Relaxed structures from a DFT study of a vacancy of O at the 180° domain wall on (010) in polar orthorhombic (Pca21) Hf0.5Zr0.5O2

They can include metastable forms and reference structures, such as a clean host or a free molecule. Learned potentials proposed many of the starting structures, and made any amorphous part.

The defect with the wall at one place (Hf36O143Zr36), relaxed in r2SCAN+rVV10:
215
Lattice="5.0325 5.3034 0 -5.0325 5.3034 0 -0.0003 -0.0012 45.9899" pbc="T T T"
O -1.24 4.183 0.032
O 3.792 4.183 0.031
O -3.783 6.373 0.018
O 1.25 6.373 0.018
Hf 0.049 2.599 1.215
Hf 0.05 7.903 1.215
Zr -2.412 5.426 1.251
Zr 2.622 5.426 1.252
O -0.753 0.853 2.31
O 1.761 2.003 2.263
O -0.753 6.157 2.311
O 1.76 7.306 2.263
O -0.812 3.532 2.814
O -0.812 8.836 2.814
O -3.332 4.617 2.864
O 1.701 4.617 2.864
Zr -2.514 2.848 3.912
Zr 2.518 2.848 3.912
Hf -0.001 5.213 3.935
Hf -0.001 10.517 3.936
O -1.235 1.521 4.96
O -3.766 6.546 4.958
O 1.267 6.546 4.958
O -1.235 6.825 4.961
O 1.264 3.9 5.286
O -1.237 4.165 5.287
O 3.796 4.165 5.287
O 1.263 9.203 5.286
Hf 0.012 2.551 6.319
Zr -2.502 5.514 6.326
Zr 2.531 5.514 6.326
Hf 0.012 7.854 6.319
O 1.794 2.012 7.328
O 1.794 7.316 7.328
O -0.712 0.801 7.355
O -0.713 6.105 7.355
O -0.713 3.453 7.995
O -3.24 4.664 8.022
O 1.793 4.664 8.022
O -0.713 8.756 7.995
Zr -2.504 2.863 9.023
Zr 2.529 2.862 9.023
Hf 0.01 5.203 9.03
Hf 0.01 10.506 9.03
O -1.24 1.514 10.063
O -3.772 6.552 10.064
O 1.26 6.552 10.064
O -1.24 6.818 10.063
O 1.264 3.894 10.392
O -1.238 4.174 10.389
O 3.795 4.174 10.389
O 1.264 9.198 10.391
Hf -0.005 2.563 11.414
Zr -2.519 5.5 11.437
Zr 2.514 5.5 11.437
Hf -0.005 7.866 11.414
O -0.818 0.882 12.536
O 1.695 1.966 12.485
O -0.818 6.185 12.536
O 1.694 7.269 12.486
O -0.76 3.505 13.039
O -0.76 8.809 13.039
O -3.28 4.655 13.086
O 1.753 4.655 13.086
Zr -2.42 2.777 14.099
Zr 2.612 2.777 14.098
Hf 0.042 5.253 14.134
Hf 0.042 10.556 14.134
O -1.252 1.534 15.321
O 1.24 3.725 15.333
O -1.252 6.838 15.321
O 1.24 9.029 15.333
O -1.257 4.248 15.379
O 3.776 4.247 15.379
O -3.798 6.439 15.393
O 1.234 6.439 15.393
Hf -0.059 2.722 16.578
Zr -2.629 5.196 16.614
Zr 2.404 5.196 16.613
Hf -0.06 8.025 16.578
O -1.772 3.317 17.625
O -1.773 8.62 17.624
O 0.74 4.471 17.671
O 0.74 9.774 17.672
O 0.798 1.791 18.179
O -1.715 6.006 18.23
O 3.318 6.007 18.229
O 0.797 7.094 18.18
Hf -0.011 0.109 19.298
Hf -0.011 5.412 19.298
Zr -2.53 7.776 19.276
Zr 2.502 7.776 19.276
O 1.221 3.802 20.32
O -1.281 4.077 20.319
O 3.752 4.077 20.317
O 1.221 9.106 20.321
O -1.277 1.419 20.65
O -3.81 6.463 20.652
O 1.223 6.463 20.652
O -1.277 6.721 20.652
Hf -0.029 2.775 21.68
Zr -2.547 5.109 21.687
Zr 2.486 5.11 21.686
Hf -0.028 8.077 21.681
O -1.822 3.304 22.685
O 0.682 4.53 22.706
O -1.824 8.605 22.677
O 0.682 9.833 22.707
O 0.69 1.875 23.364
O -1.823 5.956 23.394
O 3.216 5.957 23.389
O 0.687 7.181 23.367
Hf -0.023 0.13 24.392
Hf -0.026 5.426 24.395
Zr -2.537 7.76 24.385
Zr 2.491 7.76 24.391
O 1.222 3.825 25.398
O -1.273 4.059 25.41
O 3.757 4.055 25.391
O 1.226 9.133 25.404
O -1.282 1.399 25.762
O -3.822 6.497 25.775
O 1.222 6.467 25.766
O -1.278 6.711 25.763
Hf -0.022 2.776 26.762
Zr -2.555 5.13 26.799
Zr 2.499 5.091 26.772
Hf -0.013 8.073 26.768
O -1.813 8.587 27.75
O -1.819 3.298 27.755
O 0.709 4.468 27.82
O 0.674 9.86 27.791
O 0.71 7.167 28.447
O -1.795 5.943 28.5
O 3.231 5.932 28.484
Hf -0.017 0.103 29.492
Hf 0.014 5.425 29.498
Zr -2.51 7.738 29.471
Zr 2.551 7.739 29.475
O 1.251 3.818 30.488
O -1.248 4.041 30.486
O 3.783 4.041 30.495
O 1.258 9.112 30.481
O -3.778 6.469 30.781
O -1.251 1.371 30.878
O 1.259 6.47 30.851
O -1.245 6.68 30.871
Hf 0 2.775 31.846
Zr -2.518 5.095 31.854
Zr 2.519 5.088 31.872
Hf 0.011 8.07 31.851
O -1.802 3.291 32.848
O 0.702 4.522 32.88
O -1.796 8.591 32.856
O 0.701 9.833 32.868
O 0.711 1.863 33.526
O 0.704 7.176 33.549
O -1.807 5.935 33.577
O 3.226 5.939 33.585
Hf 0.002 0.117 34.568
Hf 0 5.422 34.571
Zr -2.515 7.742 34.561
Zr 2.517 7.746 34.564
O 1.249 3.816 35.574
O -1.252 4.043 35.576
O 3.782 4.043 35.577
O 1.249 9.122 35.573
O -1.251 1.393 35.94
O -3.785 6.469 35.934
O 1.249 6.47 35.941
O -1.253 6.695 35.941
Hf 0.002 2.77 36.945
Hf 0.002 8.073 36.944
Zr -2.517 5.096 36.951
Zr 2.517 5.095 36.95
O -1.796 3.295 37.948
O -1.796 8.598 37.949
O 0.711 4.518 37.975
O 0.71 9.821 37.974
O 0.703 1.868 38.632
O 0.702 7.172 38.634
O -1.804 5.944 38.659
O 3.229 5.944 38.659
Hf -0.01 0.113 39.658
Hf -0.01 5.416 39.658
Zr -2.528 7.751 39.652
Zr 2.504 7.752 39.652
O 1.241 3.802 40.688
O -1.259 4.061 40.689
O 3.773 4.061 40.69
O 1.241 9.105 40.688
O -1.264 1.416 41.021
O -3.795 6.445 41.019
O 1.238 6.445 41.019
O -1.264 6.72 41.022
Hf 0.005 2.752 42.04
Hf 0.005 8.056 42.04
Zr -2.514 5.115 42.064
Zr 2.518 5.115 42.063
O -1.698 3.346 43.111
O -1.698 8.65 43.111
O 0.814 4.433 43.162
O 0.814 9.736 43.162
O 0.753 1.809 43.667
O -1.76 5.96 43.715
O 3.273 5.961 43.715
O 0.753 7.113 43.668
Zr -2.619 7.841 44.725
Zr 2.413 7.841 44.724
Hf -0.047 0.062 44.761
Hf -0.047 5.366 44.761
O 1.245 3.782 45.944
O 1.245 9.085 45.946
O -1.248 1.591 45.959
O -1.248 6.894 45.959

The defect with the wall at one place (Hf36O143Zr36), relaxed in r2SCAN+rVV10:
215
Lattice="5.0325 5.3034 0 -5.0325 5.3034 0 -0.0003 -0.0012 45.9899" pbc="T T T"
O -1.291 4.17 0.045
O 3.741 4.169 0.045
O -3.831 6.36 0.031
O 1.202 6.36 0.03
Hf 0.001 2.584 1.23
Hf 0.002 7.888 1.23
Zr -2.459 5.413 1.266
Zr 2.573 5.413 1.267
O 1.714 1.99 2.276
O -0.798 6.14 2.323
O 4.235 6.14 2.323
O 1.715 7.294 2.275
O -0.858 3.517 2.829
O -0.858 8.821 2.83
O -3.378 4.604 2.881
O 1.654 4.604 2.881
Zr -2.563 2.836 3.928
Zr 2.469 2.836 3.928
Hf -0.05 5.198 3.951
Hf -0.049 10.502 3.951
O -1.282 1.505 4.971
O -3.812 6.534 4.973
O 1.219 6.535 4.968
O -1.284 6.809 4.971
O 1.215 3.887 5.304
O -1.287 4.148 5.3
O 3.746 4.148 5.302
O 1.215 9.193 5.304
Hf -0.035 2.531 6.334
Zr -2.548 5.5 6.34
Zr 2.484 5.502 6.34
Hf -0.036 7.838 6.332
O -0.743 6.079 7.348
O 1.758 7.31 7.33
O 1.751 1.999 7.351
O 4.288 6.077 7.355
O -0.762 3.433 8.007
O 1.754 4.653 8.043
O -0.753 8.738 8.017
O -3.277 4.664 8.053
Zr -2.568 2.854 9.042
Zr 2.476 2.856 9.05
Hf -0.048 5.175 9.037
Hf -0.043 10.485 9.051
O -1.297 1.471 10.034
O -1.29 6.766 10.027
O -3.832 6.561 10.113
O 1.203 6.553 10.051
O 1.209 3.903 10.416
O -1.288 4.125 10.405
O 3.739 4.132 10.41
O 1.2 9.199 10.416
Hf -0.051 2.523 11.414
Zr -2.55 5.499 11.427
Zr 2.465 5.507 11.412
Hf -0.072 7.823 11.417
O -0.749 6.07 12.448
O 4.289 6.079 12.425
O 1.753 7.303 12.424
O -0.732 3.414 13.117
O 1.757 4.61 13.111
O -3.253 4.688 13.138
O -0.736 8.729 13.115
Zr 2.483 2.842 14.117
Zr -2.549 2.852 14.125
Hf -0.03 5.171 14.135
Hf -0.024 10.502 14.116
O -1.274 1.488 15.132
O -3.797 6.574 15.113
O 1.23 6.551 15.128
O -1.272 6.783 15.137
O 1.23 3.905 15.497
O -1.275 4.135 15.505
O 3.758 4.144 15.492
O 1.225 9.216 15.497
Hf -0.029 2.535 16.504
Zr -2.542 5.515 16.511
Zr 2.495 5.505 16.508
Hf -0.027 7.836 16.5
O -0.723 0.779 17.523
O 1.777 2.011 17.496
O -0.729 6.082 17.527
O 1.778 7.317 17.495
O -0.727 3.429 18.197
O -3.254 4.665 18.222
O 1.777 4.664 18.223
O -0.73 8.734 18.191
Zr -2.544 2.858 19.211
Zr 2.489 2.859 19.212
Hf -0.028 5.183 19.22
Hf -0.028 10.486 19.218
O -1.277 1.483 20.223
O -3.808 6.562 20.223
O 1.225 6.561 20.224
O -1.277 6.788 20.225
O 1.225 3.909 20.589
O -1.277 4.136 20.588
O 3.755 4.136 20.586
O 1.224 9.212 20.588
Hf -0.031 2.532 21.594
Zr -2.546 5.51 21.601
Zr 2.487 5.509 21.601
Hf -0.031 7.836 21.594
O -0.74 0.784 22.623
O 1.765 2.007 22.597
O -0.74 6.087 22.624
O 1.766 7.31 22.596
O -0.735 3.433 23.281
O -3.262 4.66 23.308
O 1.771 4.66 23.308
O -0.735 8.736 23.281
Zr -2.538 2.853 24.302
Zr 2.495 2.853 24.302
Hf -0.023 5.188 24.308
Hf -0.023 10.492 24.308
O -1.275 1.499 25.336
O -3.807 6.543 25.338
O 1.225 6.543 25.338
O -1.275 6.803 25.337
O 1.229 3.885 25.671
O -1.273 4.16 25.668
O 3.759 4.16 25.668
O 1.229 9.189 25.67
Hf -0.04 2.549 26.69
Zr -2.553 5.489 26.714
Zr 2.479 5.489 26.714
Hf -0.04 7.853 26.69
O 1.663 1.956 27.759
O -0.848 6.171 27.809
O 4.184 6.171 27.809
O 1.663 7.259 27.759
O -0.791 3.491 28.317
O -0.792 8.795 28.317
O -3.311 4.645 28.365
O 1.722 4.645 28.365
Zr -2.453 2.764 29.375
Zr 2.579 2.764 29.375
Hf 0.007 5.238 29.412
Hf 0.007 10.542 29.412
O -1.283 1.519 30.592
O 1.205 3.709 30.609
O -1.283 6.823 30.592
O 1.205 9.013 30.609
O -1.291 4.232 30.658
O 3.741 4.232 30.658
O -3.831 6.422 30.672
O 1.201 6.422 30.672
Hf -0.091 2.702 31.855
Zr -2.665 5.178 31.893
Zr 2.368 5.178 31.893
Hf -0.092 8.006 31.855
O -1.803 3.297 32.902
O -1.803 8.601 32.903
O 0.71 4.447 32.951
O 0.71 9.751 32.951
O 0.769 1.767 33.453
O -1.744 5.987 33.504
O 3.289 5.987 33.504
O 0.769 7.071 33.453
Hf -0.044 0.087 34.576
Hf -0.044 5.39 34.576
Zr -2.564 7.756 34.552
Zr 2.469 7.756 34.552
O 1.188 3.779 35.601
O -1.314 4.059 35.598
O 3.719 4.059 35.598
O 1.188 9.082 35.6
O -1.31 1.401 35.925
O -3.842 6.439 35.927
O 1.191 6.439 35.927
O -1.31 6.705 35.926
Hf -0.06 2.75 36.96
Zr -2.578 5.09 36.967
Zr 2.454 5.09 36.967
Hf -0.06 8.054 36.96
O -1.842 3.288 37.968
O 0.664 4.5 37.995
O -1.842 8.592 37.968
O 0.664 9.803 37.995
O 0.664 1.848 38.635
O 0.664 7.151 38.635
O -1.842 5.94 38.662
O 3.19 5.94 38.662
Hf -0.061 0.098 39.671
Hf -0.061 5.402 39.671
Zr -2.579 7.742 39.664
Zr 2.453 7.742 39.664
O 1.188 3.787 40.703
O -1.312 4.053 40.704
O 3.721 4.053 40.704
O 1.188 9.09 40.703
O -1.315 1.407 41.032
O -3.846 6.431 41.029
O 1.187 6.431 41.029
O -1.315 6.71 41.032
Hf -0.047 2.739 42.055
Zr -2.566 5.104 42.078
Zr 2.466 5.104 42.078
Hf -0.047 8.042 42.055
O -1.748 3.335 43.125
O -1.748 8.639 43.126
O 0.764 4.42 43.176
O 0.764 9.723 43.176
O 0.706 1.796 43.679
O -1.807 5.949 43.727
O 3.225 5.95 43.727
O 0.706 7.099 43.679
Zr 2.365 2.526 44.739
Zr 2.365 7.829 44.739
Hf -0.096 5.352 44.776
Hf 4.936 5.352 44.776
O -1.296 1.578 45.973
O 1.194 3.768 45.959
O -1.295 6.881 45.973
O 1.194 9.072 45.959

The defect with the wall at one place (Hf36O143Zr36), relaxed in r2SCAN+rVV10:
215
Lattice="5.0325 5.3034 0 -5.0325 5.3034 0 -0.0003 -0.0012 45.9899" pbc="T T T"
O -1.243 4.183 0.034
O 3.789 4.183 0.034
O -3.787 6.373 0.019
O 1.246 6.374 0.019
Hf 0.046 2.6 1.216
Hf 0.046 7.904 1.216
Zr -2.414 5.427 1.252
Zr 2.619 5.427 1.253
O -0.755 0.854 2.312
O 1.758 2.005 2.264
O -0.756 6.158 2.312
O 1.758 7.308 2.264
O -0.814 3.534 2.816
O -0.814 8.837 2.816
O -3.334 4.619 2.866
O 1.699 4.619 2.866
Zr -2.517 2.85 3.913
Zr 2.516 2.85 3.913
Hf -0.003 5.215 3.936
Hf -0.003 10.518 3.937
O -1.238 1.523 4.962
O -3.768 6.548 4.959
O 1.264 6.548 4.959
O -1.238 6.827 4.962
O 1.261 3.902 5.287
O -1.239 4.167 5.289
O 3.793 4.167 5.289
O 1.261 9.205 5.287
Hf 0.01 2.553 6.32
Zr -2.504 5.516 6.327
Zr 2.528 5.516 6.327
Hf 0.01 7.856 6.32
O 1.792 2.014 7.329
O 1.792 7.318 7.329
O -0.715 0.804 7.356
O -0.715 6.107 7.356
O -0.715 3.455 7.997
O -3.241 4.667 8.023
O 1.792 4.667 8.023
O -0.715 8.758 7.996
Zr -2.506 2.865 9.024
Zr 2.527 2.865 9.024
Hf 0.009 5.205 9.031
Hf 0.008 10.508 9.031
O -1.242 1.516 10.064
O -3.774 6.555 10.065
O 1.258 6.554 10.065
O -1.242 6.82 10.063
O 1.262 3.897 10.393
O -1.24 4.176 10.39
O 3.793 4.176 10.39
O 1.262 9.2 10.393
Hf -0.007 2.565 11.415
Zr -2.52 5.503 11.438
Zr 2.512 5.503 11.438
Hf -0.007 7.868 11.415
O -0.82 0.885 12.537
O 1.693 1.969 12.486
O -0.82 6.188 12.537
O 1.693 7.272 12.486
O -0.761 3.508 13.04
O -0.762 8.811 13.04
O -3.281 4.658 13.088
O 1.752 4.659 13.088
Zr -2.421 2.779 14.098
Zr 2.612 2.779 14.099
Hf 0.04 5.254 14.136
Hf 0.041 10.557 14.134
O -1.254 1.536 15.321
O 1.239 3.726 15.333
O -1.254 6.839 15.321
O 1.24 9.029 15.334
O -1.258 4.248 15.382
O 3.775 4.249 15.38
O -3.801 6.439 15.395
O 1.231 6.439 15.397
Hf -0.061 2.721 16.579
Zr -2.632 5.197 16.614
Zr 2.403 5.196 16.613
Hf -0.058 8.024 16.579
O -1.77 3.319 17.632
O -1.772 8.62 17.623
O 0.742 4.468 17.674
O 0.741 9.772 17.673
O 0.799 1.788 18.178
O -1.718 6.007 18.23
O 3.32 6.008 18.225
O 0.797 7.095 18.183
Hf -0.015 0.109 19.296
Hf -0.018 5.406 19.299
Zr -2.53 7.778 19.273
Zr 2.499 7.778 19.28
O 1.218 3.796 20.323
O -1.278 4.081 20.331
O 3.751 4.077 20.311
O 1.221 9.106 20.327
O -1.285 1.415 20.648
O -1.281 6.728 20.65
O 1.218 6.447 20.655
O -3.826 6.475 20.662
Hf -0.026 2.764 21.677
Zr -2.562 5.133 21.71
Zr 2.492 5.095 21.684
Hf -0.019 8.063 21.679
O -1.809 3.3 22.674
O 0.716 4.459 22.739
O -1.803 8.592 22.668
O 0.684 9.851 22.71
O 0.725 7.154 23.346
O -1.784 5.949 23.401
O 3.249 5.94 23.382
Hf -0.017 0.098 24.402
Hf 0.013 5.421 24.407
Zr -2.514 7.737 24.376
Zr 2.549 7.739 24.385
O 1.249 3.812 25.401
O -1.251 4.042 25.398
O 3.78 4.043 25.407
O 1.256 9.107 25.394
O -3.78 6.464 25.692
O -1.254 1.373 25.785
O 1.257 6.465 25.759
O -1.248 6.681 25.779
Hf -0.002 2.772 26.757
Zr -2.52 5.094 26.765
Zr 2.517 5.086 26.783
Hf 0.007 8.068 26.763
O -1.804 3.29 27.76
O 0.7 4.519 27.791
O -1.797 8.589 27.768
O 0.699 9.831 27.779
O 0.711 1.861 28.437
O -1.806 5.934 28.488
O 3.225 5.937 28.495
O 0.704 7.173 28.459
Hf 0.001 0.116 29.479
Hf 0 5.421 29.482
Zr -2.515 7.74 29.473
Zr 2.517 7.744 29.475
O 1.249 3.816 30.483
O -1.252 4.04 30.485
O 3.781 4.04 30.485
O 1.249 9.122 30.482
O -3.785 6.469 30.846
O -1.251 1.389 30.853
O 1.248 6.47 30.853
O -1.253 6.691 30.854
Hf 0 2.77 31.854
Zr -2.518 5.092 31.861
Zr 2.516 5.091 31.86
Hf 0 8.073 31.854
O -1.808 3.287 32.85
O 0.699 4.523 32.877
O -1.807 8.59 32.851
O 0.698 9.827 32.877
O 0.698 1.871 33.548
O -1.809 5.938 33.576
O 3.223 5.938 33.576
O 0.696 7.175 33.55
Hf -0.003 0.118 34.571
Hf -0.003 5.421 34.571
Zr -2.52 7.744 34.564
Zr 2.512 7.744 34.564
O 1.245 3.817 35.577
O -1.256 4.042 35.576
O 3.776 4.042 35.576
O 1.245 9.12 35.577
O -1.257 1.391 35.941
O -3.788 6.468 35.941
O 1.245 6.468 35.941
O -1.257 6.694 35.942
Hf -0.002 2.768 36.945
Hf -0.002 8.072 36.945
Zr -2.52 5.094 36.952
Zr 2.512 5.094 36.952
O -1.8 3.293 37.949
O -1.8 8.596 37.949
O 0.706 4.516 37.976
O 0.706 9.82 37.976
O 0.698 1.867 38.634
O 0.698 7.171 38.634
O -1.808 5.943 38.661
O 3.225 5.943 38.661
Hf -0.014 0.111 39.66
Hf -0.014 5.415 39.66
Zr -2.532 7.75 39.653
Zr 2.501 7.75 39.653
O 1.238 3.801 40.689
O -1.263 4.06 40.69
O 3.77 4.06 40.691
O 1.238 9.104 40.689
O -1.267 1.415 41.023
O -3.798 6.444 41.021
O 1.234 6.444 41.021
O -1.267 6.718 41.023
Hf 0.001 2.751 42.041
Hf 0.001 8.055 42.041
Zr -2.518 5.114 42.065
Zr 2.515 5.114 42.064
O -1.702 3.345 43.112
O -1.702 8.649 43.112
O 0.81 4.432 43.162
O 0.81 9.735 43.163
O 0.749 1.809 43.669
O -1.764 5.959 43.717
O 3.268 5.959 43.717
O 0.749 7.112 43.669
Zr -2.623 7.84 44.725
Zr 2.409 7.841 44.725
Hf -0.05 0.062 44.762
Hf -0.05 5.365 44.762
O 1.241 3.782 45.945
O 1.242 9.085 45.946
O -1.251 1.591 45.96
O -1.251 6.895 45.961

The defect with the wall at one place (Hf36O143Zr36), relaxed in r2SCAN+rVV10:
215
Lattice="5.0325 5.3034 0 -5.0325 5.3034 0 -0.0003 -0.0012 45.9899" pbc="T T T"
O -1.244 4.186 0.04
O 3.788 4.186 0.04
O -3.788 6.375 0.021
O 1.245 6.375 0.021
Hf 0.043 2.606 1.215
Hf 0.043 7.91 1.215
Zr -2.411 5.435 1.254
Zr 2.621 5.435 1.254
O -0.754 0.864 2.312
O 1.76 2.017 2.261
O -0.755 6.167 2.312
O 1.76 7.32 2.261
O -0.813 3.543 2.816
O -0.813 8.846 2.816
O -3.333 4.63 2.867
O 1.699 4.63 2.867
Zr -2.518 2.861 3.912
Zr 2.515 2.861 3.912
Hf -0.004 5.224 3.938
Hf -0.004 10.527 3.938
O -1.237 1.532 4.958
O -3.768 6.561 4.956
O 1.265 6.561 4.956
O -1.237 6.835 4.958
O 1.261 3.915 5.288
O -1.24 4.175 5.29
O 3.793 4.175 5.29
O 1.261 9.219 5.288
Hf 0.011 2.562 6.319
Zr -2.503 5.529 6.324
Zr 2.53 5.529 6.324
Hf 0.011 7.865 6.319
O -0.702 0.807 7.345
O 1.804 2.033 7.318
O -0.702 6.111 7.345
O 1.805 7.337 7.319
O -0.707 3.462 8.001
O -3.234 4.684 8.028
O 1.798 4.684 8.029
O -0.707 8.765 8.002
Zr -2.513 2.884 9.025
Zr 2.52 2.884 9.025
Hf 0.003 5.211 9.032
Hf 0.003 10.514 9.032
O -1.244 1.513 10.04
O -3.776 6.586 10.039
O 1.257 6.586 10.04
O -1.244 6.817 10.04
O 1.257 3.935 10.401
O -1.245 4.165 10.4
O 3.788 4.165 10.4
O 1.257 9.238 10.401
Hf 0.002 2.561 11.409
Zr -2.513 5.538 11.415
Zr 2.52 5.537 11.415
Hf 0.002 7.865 11.408
O -0.708 0.813 12.438
O 1.799 2.036 12.411
O -0.709 6.117 12.439
O 1.798 7.339 12.412
O -0.702 3.464 13.095
O -3.23 4.691 13.122
O 1.803 4.691 13.122
O -0.702 8.767 13.096
Zr -2.506 2.886 14.115
Zr 2.528 2.885 14.116
Hf 0.01 5.22 14.122
Hf 0.009 10.523 14.123
O -1.243 1.53 15.146
O -3.774 6.576 15.152
O 1.258 6.577 15.154
O -1.242 6.835 15.15
O 1.263 3.919 15.485
O -1.241 4.192 15.48
O 3.792 4.191 15.482
O 1.263 9.223 15.487
Hf -0.007 2.58 16.497
Zr -2.519 5.524 16.529
Zr 2.512 5.524 16.53
Hf -0.005 7.884 16.502
O -0.81 0.902 17.615
O 1.696 1.994 17.572
O -0.815 6.21 17.624
O 1.699 7.297 17.574
O -0.757 3.535 18.12
O -0.756 8.837 18.128
O -3.276 4.693 18.187
O 1.761 4.682 18.187
Zr -2.405 2.811 19.183
Zr 2.622 2.804 19.178
Hf 0.033 5.264 19.229
Hf 0.028 10.573 19.226
O -1.251 1.55 20.371
O 1.236 3.716 20.428
O -1.252 6.858 20.388
O 1.239 9.03 20.422
O -1.247 4.264 20.48
O 3.774 4.261 20.48
O -3.826 6.439 20.518
O 1.226 6.421 20.51
Hf -0.036 2.672 21.666
Zr -2.65 5.205 21.73
Zr 2.389 5.175 21.722
Hf -0.037 7.996 21.656
O -1.729 3.297 22.721
O -1.723 8.598 22.72
O 0.802 4.346 22.825
O 0.77 9.751 22.785
O 0.865 7.013 23.223
O -1.678 5.992 23.324
O 3.419 6.012 23.262
Zr -2.534 7.733 24.33
Hf -0.007 0.051 24.4
Hf 0.007 5.376 24.401
Zr 2.541 7.745 24.356
O 1.234 3.758 25.429
O -1.268 4.05 25.408
O 3.764 4.061 25.424
O 1.24 9.051 25.409
O -1.269 1.383 25.743
O -3.791 6.418 25.674
O 1.241 6.422 25.727
O -1.264 6.689 25.745
Hf -0.021 2.745 26.765
Zr -2.535 5.084 26.772
Zr 2.497 5.075 26.785
Hf -0.018 8.042 26.765
O -1.805 3.28 27.769
O 0.696 4.497 27.802
O -1.799 8.581 27.78
O 0.7 9.809 27.788
O 0.718 1.837 28.43
O 0.711 7.148 28.446
O -1.8 5.929 28.478
O 3.234 5.933 28.482
Hf -0.005 0.098 29.478
Hf -0.007 5.404 29.483
Zr -2.522 7.729 29.475
Zr 2.509 7.732 29.474
O 1.24 3.799 30.487
O -1.262 4.03 30.488
O 3.772 4.03 30.489
O 1.24 9.105 30.485
O -3.793 6.453 30.845
O -1.259 1.378 30.85
O 1.241 6.455 30.851
O -1.261 6.681 30.853
Hf -0.009 2.756 31.856
Zr -2.526 5.08 31.863
Zr 2.507 5.08 31.863
Hf -0.008 8.061 31.856
O -1.814 3.276 32.852
O 0.692 4.511 32.879
O -1.813 8.579 32.853
O 0.692 9.814 32.879
O 0.693 1.859 33.548
O 0.692 7.163 33.55
O -1.814 5.928 33.576
O 3.219 5.928 33.576
Hf -0.008 0.107 34.572
Hf -0.008 5.41 34.572
Zr -2.526 7.734 34.566
Zr 2.506 7.734 34.566
O 1.24 3.807 35.578
O -1.262 4.032 35.577
O 3.771 4.032 35.577
O 1.24 9.111 35.578
O -1.262 1.381 35.942
O -3.794 6.458 35.941
O 1.239 6.458 35.942
O -1.262 6.685 35.943
Hf -0.008 2.759 36.946
Hf -0.008 8.063 36.946
Zr -2.525 5.085 36.954
Zr 2.507 5.085 36.954
O -1.805 3.285 37.949
O -1.805 8.588 37.95
O 0.701 4.508 37.977
O 0.701 9.812 37.977
O 0.694 1.86 38.635
O 0.694 7.163 38.635
O -1.812 5.935 38.661
O 3.221 5.935 38.661
Hf -0.017 0.104 39.66
Hf -0.017 5.408 39.66
Zr -2.536 7.743 39.654
Zr 2.497 7.743 39.654
O 1.234 3.795 40.688
O -1.266 4.053 40.69
O 3.766 4.053 40.69
O 1.234 9.098 40.688
O -1.27 1.408 41.023
O -3.801 6.438 41.02
O 1.231 6.438 41.02
O -1.27 6.711 41.023
Hf -0.002 2.746 42.04
Hf -0.002 8.049 42.04
Zr -2.521 5.108 42.066
Zr 2.512 5.108 42.066
O -1.706 3.339 43.111
O -1.706 8.642 43.111
O 0.806 4.426 43.162
O 0.806 9.73 43.162
O 0.747 1.802 43.667
O -1.767 5.952 43.718
O 3.265 5.952 43.718
O 0.747 7.106 43.667
Zr 2.405 2.534 44.724
Zr 2.405 7.838 44.724
Hf -0.05 0.059 44.763
Hf -0.05 5.363 44.763
O 1.238 3.783 45.938
O 1.238 9.086 45.938
O -1.251 1.594 45.958
O -1.251 6.898 45.957
